Relaxed crystal structures

KVO3 (Pbcm), relaxed in PBE:
{"group": "Pbcm", "cell": {"a": 5.359, "b": 10.922, "c": 5.746}, "sites": [["K", "4d", 0.057, 0.105, 0.25], ["V", "4d", 0.4843, 0.8377, 0.25], ["O", "4c", 0.4096, 0.25, 0], ["O", "4d", 0.1761, 0.8529, 0.25], ["O", "4d", 0.3796, 0.4726, 0.25]]}

K2S2O7 (C2), relaxed in PBE:
{"group": "C2", "cell": {"a": 7.537, "b": 7.589, "c": 7.196, "beta": 108.46}, "sites": [["K", "4c", 0.1992, 0.48, 0.2678], ["S", "4c", 0.1507, -0.0208, 0.1906], ["O", "2a", 0, 0.0849, 0], ["O", "4c", 0.3106, -0.0653, 0.1256], ["O", "4c", 0.1872, 0.1175, 0.3403], ["O", "4c", 0.0502, -0.1729, 0.2328]]}

KClO4 (F-43m), relaxed in PBE:
{"group": "F-43m", "cell": {"a": 9.458}, "sites": [["K", "4a", 0, 0, 0], ["Cl", "4c", 0.25, 0.25, 0.25], ["O", "16e", 0.1608, 0.1608, 0.1608]]}

K2S3O10 (C2), relaxed in PBE:
{"group": "C2", "cell": {"a": 7.71, "b": 7.691, "c": 9.676, "beta": 110.99}, "sites": [["K", "4c", 0.1924, 0.24, 0.3059], ["S", "2a", 0, -0.087, 0], ["S", "4c", 0.1546, -0.276, 0.286], ["O", "4c", 0.1718, 0.0069, 0.0649], ["O", "4c", -0.0277, -0.2165, 0.1189], ["O", "4c", 0.3096, -0.3289, 0.2439], ["O", "4c", 0.1806, -0.1195, 0.3765], ["O", "4c", 0.0565, -0.4159, 0.3287]]}

K2S2O7 (Cm), relaxed in PBE:
{"group": "Cm", "cell": {"a": 10.7, "b": 5.713, "c": 7.645, "beta": 118.1}, "sites": [["K", "2a", 0.738, 0, 0.346], ["K", "2a", 0.3065, 0, -0.1561], ["S", "2a", 0.0334, 0, 0.2526], ["S", "2a", -0.0064, 0, -0.1615], ["O", "2a", 0.0953, 0, 0.0893], ["O", "2a", 0.1699, 0, 0.4346], ["O", "4b", -0.0486, 0.216, 0.2188], ["O", "2a", -0.1554, 0, -0.2043], ["O", "4b", 0.0391, 0.216, -0.2168]]}
